Relaxed structures: Pm-3m YMg(110) on Fm-3m Cu(110)

4 cells of YMg(110) on 9 of Cu(110), with [001] along [1-1-4]; the film is strained by −0.4% and −0.4% in the plane and +0.3% along its normal. The learned potential PET-MAD placed the film on the substrate, for up to three pairs of terminations. DFT then relaxed up to 6 Å on each side of the interface, with the rest of the substrate held and the rest of the film rigid, and the same atoms of each slab alone.

The interface (90 Cu, 20 Mg and 20 Y atoms), relaxed in r2SCAN+rVV10:
130
Lattice="2.5239 7.1388 0 -10.0957 3.5694 0 0 0 38.4" pbc="T T F"
Cu -3.782 1.783 7.236
Cu -1.258 1.783 7.236
Cu -8.83 5.352 7.236
Cu -6.306 5.352 7.236
Cu -3.782 5.352 7.236
Cu -1.258 5.352 7.236
Cu 1.266 5.352 7.236
Cu -6.306 8.921 7.236
Cu -3.782 8.921 7.236
Cu -10.092 3.568 8.371
Cu -7.568 3.568 8.371
Cu -5.044 3.568 8.371
Cu -2.52 3.568 8.371
Cu 0.004 3.568 8.371
Cu -7.568 7.137 8.371
Cu -5.044 7.137 8.371
Cu -2.52 7.137 8.371
Cu 0.004 7.137 8.371
Cu -3.781 1.785 9.668
Cu -1.257 1.785 9.668
Cu -8.829 5.354 9.668
Cu -6.305 5.354 9.668
Cu -3.781 5.354 9.668
Cu -1.257 5.354 9.668
Cu 1.267 5.354 9.668
Cu -6.305 8.924 9.668
Cu -3.781 8.924 9.668
Cu -10.094 3.569 10.903
Cu -7.57 3.569 10.903
Cu -5.046 3.569 10.903
Cu -2.523 3.569 10.903
Cu 0.001 3.569 10.903
Cu -7.57 7.139 10.903
Cu -5.046 7.139 10.903
Cu -2.523 7.139 10.903
Cu 0.001 7.139 10.903
Cu -3.786 1.785 12.142
Cu -1.262 1.785 12.142
Cu -8.834 5.354 12.142
Cu -6.31 5.354 12.142
Cu -3.786 5.354 12.142
Cu -1.262 5.354 12.142
Cu 1.262 5.354 12.142
Cu -6.31 8.924 12.142
Cu -3.786 8.923 12.142
Cu 0.001 0.003 13.394
Cu -7.577 3.581 13.413
Cu -5.054 3.571 13.404
Cu -2.527 3.57 13.401
Cu -0.002 3.57 13.414
Cu -7.573 7.138 13.402
Cu -5.045 7.137 13.405
Cu -2.522 7.126 13.412
Cu -0.004 7.134 13.394
Cu -3.801 1.781 14.652
Cu -1.264 1.785 14.656
Cu -3.795 5.342 14.672
Cu -1.26 5.334 14.693
Cu -8.844 5.373 14.693
Cu -6.31 5.364 14.672
Cu 1.257 5.353 14.66
Cu -6.301 8.926 14.655
Cu -3.789 8.922 14.676
Cu -2.531 3.545 15.9
Cu -10.078 3.57 15.88
Cu -7.551 3.621 15.917
Cu -5.065 3.563 15.914
Cu -5.043 7.143 15.915
Cu -2.558 7.083 15.913
Cu -0.029 7.134 15.88
Cu -7.573 7.163 15.9
Cu -0.004 3.571 15.97
Cu -3.882 1.667 17.143
Cu -1.196 1.712 17.131
Cu 1.184 5.427 17.146
Cu -3.81 5.275 17.221
Cu -6.298 5.424 17.22
Cu -3.797 8.924 17.223
Cu -6.237 9.04 17.152
Cu -1.319 5.299 17.309
Cu -8.788 5.408 17.301
Cu -2.546 3.195 18.312
Cu -7.568 7.492 18.312
Cu -4.971 3.51 18.401
Cu -7.428 3.675 18.418
Cu -2.691 7.031 18.409
Cu -5.141 7.193 18.399
Cu -0.034 7.172 18.386
Cu -7.556 10.693 18.385
Cu -0.012 3.561 18.522
Mg -0.887 1.677 20.172
Mg 0.83 5.458 20.165
Y -2.342 4.766 20.324
Y -7.818 5.94 20.339
Y -1.504 8.396 20.406
Y -6.125 9.443 20.402
Mg -5.704 3.799 20.774
Mg -4.453 6.902 20.782
Y -0.044 3.572 23.029
Mg -3.187 2.76 23.134
Y 1.204 7.144 23.053
Mg -7.005 7.973 23.137
Mg -8.257 4.412 23.16
Mg -1.951 6.287 23.16
Y -3.829 8.927 23.304
Y -5.11 5.36 23.367
Mg -0.684 1.789 25.896
Mg -5.732 3.574 25.896
Y -2.577 4.466 25.896
Mg 0.578 5.359 25.896
Y -7.625 6.251 25.896
Mg -4.47 7.143 25.896
Y -1.315 8.036 25.896
Y -6.363 9.82 25.896
Mg -3.201 2.68 28.528
Mg -8.249 4.465 28.528
Mg -1.939 6.25 28.528
Mg -6.987 8.034 28.528
Y -0.048 3.572 28.62
Y -5.096 5.357 28.62
Y 1.213 7.142 28.62
Y -3.834 8.927 28.62
Y -2.572 4.465 31.133
Y -7.62 6.25 31.133
Y -1.31 8.035 31.133
Y -6.358 9.819 31.133
Mg -0.676 1.79 31.297
Mg -5.724 3.574 31.297
Mg 0.586 5.359 31.297
Mg -4.462 7.144 31.297

The strained slab of Pm-3m YMg(110) alone (20 Mg and 20 Y atoms), relaxed in r2SCAN+rVV10:
40
Lattice="2.5239 7.1388 0 -10.0957 3.5694 0 0 0 24" pbc="T T F"
Mg -0.71 1.786 6.48
Mg -5.757 3.571 6.48
Mg 0.552 5.355 6.479
Mg -4.496 7.139 6.479
Y -2.602 4.463 6.77
Y -7.651 6.247 6.769
Y -1.341 8.032 6.769
Y -6.388 9.817 6.769
Y -0.078 3.57 9.204
Y -5.126 5.356 9.204
Y 1.183 7.14 9.202
Y -3.864 8.924 9.203
Mg -3.234 2.678 9.377
Mg -8.281 4.462 9.378
Mg -1.971 6.247 9.378
Mg -7.019 8.033 9.378
Mg -0.712 1.786 12.001
Mg -5.76 3.571 12.001
Y -2.605 4.463 12.001
Mg 0.55 5.356 12.001
Y -7.653 6.248 12.001
Mg -4.498 7.14 12.001
Y -1.343 8.033 12.001
Y -6.391 9.817 12.001
Mg -3.229 2.677 14.633
Mg -8.277 4.462 14.633
Mg -1.967 6.247 14.633
Mg -7.015 8.031 14.633
Y -0.077 3.569 14.725
Y -5.125 5.354 14.725
Y 1.185 7.139 14.725
Y -3.862 8.924 14.725
Y -2.6 4.462 17.238
Y -7.648 6.247 17.238
Y -1.338 8.032 17.238
Y -6.386 9.816 17.238
Mg -0.705 1.787 17.402
Mg -5.752 3.571 17.402
Mg 0.557 5.356 17.402
Mg -4.49 7.141 17.402
